Relaxed structures from a DFT study of the Te vacancy at the intrinsic stacking fault on (111) in CdTe (F-43m)

They can include metastable forms and reference structures, such as a clean host or a free molecule. Learned potentials proposed many of the starting structures, and made any amorphous part.

A guest at one site (Cd60Te59), relaxed in r2SCAN:
119
Lattice="13.9106 -8.0313 0 0 16.0625 0 0 0 18.9464" pbc="T T T"
Cd 5.118 -0.276 0.213
Te 0.013 0.04 2.732
Te 2.291 3.986 2.731
Te 11.615 -4.028 2.826
Te 9.273 0.007 2.834
Te 13.903 -0.005 2.834
Te 6.955 4.018 2.838
Te 11.612 4.042 2.823
Te 4.625 8.002 2.823
Te 9.275 8.042 2.834
Te 2.318 12.048 2.838
Te 6.95 12.045 2.834
Te 4.612 0.016 2.916
Cd 2.302 6.637 3.735
Cd 11.633 6.737 3.735
Cd 9.295 -5.339 3.769
Cd 11.591 -1.363 3.769
Cd 6.966 -1.344 3.802
Cd 0.041 2.655 3.813
Cd 9.295 2.694 3.76
Cd 4.589 2.759 3.779
Cd 6.961 6.698 3.777
Cd -0.001 10.703 3.777
Cd 4.633 10.683 3.76
Cd 2.224 14.726 3.779
Te 2.312 -1.327 6.626
Te 6.961 -1.341 6.637
Te 11.587 -1.329 6.618
Te 4.624 2.678 6.626
Te 9.279 2.689 6.609
Te 13.907 2.68 6.622
Te 2.312 6.69 6.592
Te 6.952 6.696 6.622
Te 11.593 6.701 6.592
Te 4.63 10.699 6.609
Te 9.264 10.709 6.618
Te 13.901 -5.347 6.654
Cd 9.288 -2.684 7.578
Cd 13.908 -2.661 7.57
Cd 2.306 1.347 7.595
Cd 11.589 1.345 7.577
Cd 6.959 1.353 7.55
Cd 4.626 5.362 7.561
Cd 9.279 5.368 7.565
Cd 13.9 5.361 7.561
Cd 2.31 9.36 7.565
Cd 6.949 9.371 7.577
Cd 11.578 9.366 7.57
Cd 4.627 13.377 7.55
Te 9.28 -2.679 10.425
Te 13.901 -2.652 10.42
Te 6.96 1.347 10.404
Te 11.591 1.35 10.428
Te 4.622 5.372 10.411
Te 9.261 5.365 10.42
Te 13.889 5.36 10.411
Te 2.303 9.377 10.42
Te 6.946 9.367 10.428
Te 11.567 9.367 10.42
Te 4.633 13.379 10.404
Te 2.305 1.347 10.46
Cd 6.952 -1.336 11.331
Cd 4.654 2.699 11.347
Cd 2.309 14.7 11.347
Cd 13.865 -5.327 11.353
Cd 11.585 -1.323 11.391
Cd 9.274 2.69 11.375
Cd 13.905 2.694 11.393
Cd 2.31 6.705 11.387
Cd 6.939 6.691 11.393
Cd 11.578 6.696 11.387
Cd 4.627 10.703 11.375
Cd 9.258 10.709 11.391
Te 13.816 -5.298 14.218
Te 6.981 -1.352 14.184
Te 11.59 -1.32 14.237
Te 4.678 2.724 14.215
Te 9.265 2.689 14.223
Te 13.901 2.722 14.244
Te 2.311 6.706 14.23
Te 6.912 6.68 14.244
Te 11.578 6.694 14.23
Te 4.622 10.712 14.222
Te 9.258 10.703 14.237
Te 2.299 14.667 14.215
Cd 2.286 1.359 14.519
Cd 4.68 -2.667 15.137
Cd 6.969 1.298 15.137
Cd 9.292 -2.687 15.192
Cd 11.589 1.358 15.187
Cd 9.251 5.371 15.184
Cd 2.293 9.382 15.184
Cd 6.938 9.365 15.187
Cd 13.909 -2.617 15.252
Cd 4.601 5.396 15.298
Cd 13.858 5.366 15.298
Cd 11.54 9.343 15.252
Te 9.232 -2.652 18.024
Te 6.992 1.394 17.984
Te 11.653 1.428 18.023
Te 9.261 5.352 18.018
Te 6.908 9.274 18.023
Te 2.315 9.384 18.018
Te 4.608 13.328 17.984
Te 11.682 -6.705 18.054
Te 4.365 5.115 18.088
Te 0.056 5.284 18.054
Te 0.072 13.742 18.087
Cd 0.598 0.708 18.827
Cd 2.005 3.145 18.827
Cd 11.574 -4.004 18.903
Cd 9.343 0.053 18.938
Cd 6.861 4.115 18.942
Cd 11.707 4.173 18.925
Cd 4.559 7.854 18.925
Cd 0.014 7.98 18.934
Cd 9.326 8.047 18.934
Cd 6.944 11.962 18.938
Cd 2.187 12.081 18.942

A guest at one site (Cd60Te59), relaxed in r2SCAN:
119
Lattice="13.9106 -8.0313 0 0 16.0625 0 0 0 18.9464" pbc="T T T"
Cd 11.611 3.975 0.001
Cd 9.249 8.066 0.001
Cd 13.616 7.861 0.844
Te 6.953 -4.004 2.825
Te 11.514 -4.005 2.784
Te 4.671 0.03 2.797
Te 9.286 0.05 2.817
Te 2.363 4.028 2.797
Te 6.96 4.017 2.815
Te 11.612 4.14 2.828
Te 0.01 8.022 2.825
Te 4.687 8.016 2.817
Te 9.392 7.984 2.828
Te 2.29 11.972 2.784
Cd 12.221 7.056 3.152
Cd 7.002 -1.322 3.775
Cd 11.579 -1.319 3.759
Cd 4.668 2.694 3.82
Cd 13.814 2.675 3.769
Cd 9.327 2.75 3.757
Cd 2.357 6.724 3.775
Cd 7.045 6.7 3.757
Cd 9.225 10.624 3.769
Cd 4.648 10.685 3.76
Cd 13.887 -4.815 3.946
Cd 2.776 14.431 3.947
Te 11.685 6.746 6.244
Te 9.288 -5.351 6.608
Te 6.965 -1.322 6.62
Te 11.606 -1.341 6.606
Te 4.682 2.702 6.639
Te 9.305 2.704 6.602
Te 2.339 6.691 6.62
Te 6.995 6.705 6.602
Te 0.01 10.718 6.608
Te 4.642 10.72 6.606
Te 2.308 -1.333 6.662
Te 0 2.664 6.662
Cd 9.422 5.439 7.418
Cd 13.797 5.384 7.521
Cd 11.562 9.255 7.521
Cd 4.66 -2.677 7.6
Cd 9.285 -2.678 7.566
Cd 11.609 1.343 7.558
Cd 2.378 1.372 7.567
Cd 7.006 1.357 7.591
Cd 0.012 5.372 7.6
Cd 4.679 5.387 7.591
Cd 2.325 9.378 7.566
Cd 6.968 9.38 7.558
Te 9.306 5.372 10.301
Te 4.63 -2.673 10.434
Te 9.271 -2.689 10.41
Te 2.311 1.333 10.408
Te 11.589 1.337 10.405
Te 6.944 1.353 10.434
Te 0.001 5.345 10.433
Te 4.644 5.336 10.434
Te 13.896 5.362 10.371
Te 2.308 9.372 10.41
Te 6.953 9.367 10.405
Te 11.592 9.352 10.372
Cd 9.278 2.716 11.33
Cd 6.992 6.676 11.33
Cd 13.897 -5.376 11.377
Cd 6.963 -1.334 11.368
Cd 11.583 -1.339 11.364
Cd 4.61 2.661 11.429
Cd 13.899 2.693 11.364
Cd 2.327 6.696 11.368
Cd 11.585 6.688 11.374
Cd 4.633 10.699 11.364
Cd 9.283 10.689 11.364
Cd 2.293 14.722 11.377
Te 13.891 -5.379 14.226
Te 6.94 -1.346 14.209
Te 11.573 -1.348 14.205
Te 9.242 2.681 14.182
Te 13.888 2.694 14.212
Te 2.305 6.682 14.209
Te 6.944 6.662 14.182
Te 11.573 6.68 14.211
Te 4.619 10.695 14.205
Te 9.277 10.679 14.212
Te 2.288 14.718 14.227
Te 4.539 2.62 14.281
Cd 9.254 -2.7 15.145
Cd 13.892 -2.692 15.147
Cd 6.927 1.341 15.144
Cd 11.564 1.34 15.13
Cd 4.626 5.326 15.144
Cd 6.943 9.343 15.13
Cd 2.29 9.363 15.145
Cd 4.616 13.375 15.147
Cd 9.26 5.345 15.182
Cd 13.883 5.365 15.222
Cd 11.588 9.34 15.222
Cd 2.216 1.278 15.346
Te 9.25 -2.704 17.989
Te 13.896 -2.695 17.988
Te 6.896 1.322 17.991
Te 11.549 1.312 17.972
Te 4.594 5.309 17.991
Te 9.274 5.354 18.011
Te 6.911 9.345 17.972
Te 2.284 9.361 17.988
Te 4.615 13.38 17.988
Te 13.864 5.437 18.057
Te 11.641 9.287 18.056
Te 2.034 1.173 18.208
Cd 11.579 -4.085 18.854
Cd 4.521 0.023 18.863
Cd 9.227 -0.021 18.918
Cd 13.872 -0.012 18.922
Cd 2.281 3.902 18.863
Cd 6.954 4.014 18.911
Cd 4.596 8 18.918
Cd 6.926 12.018 18.922
Cd 2.253 12.068 18.854
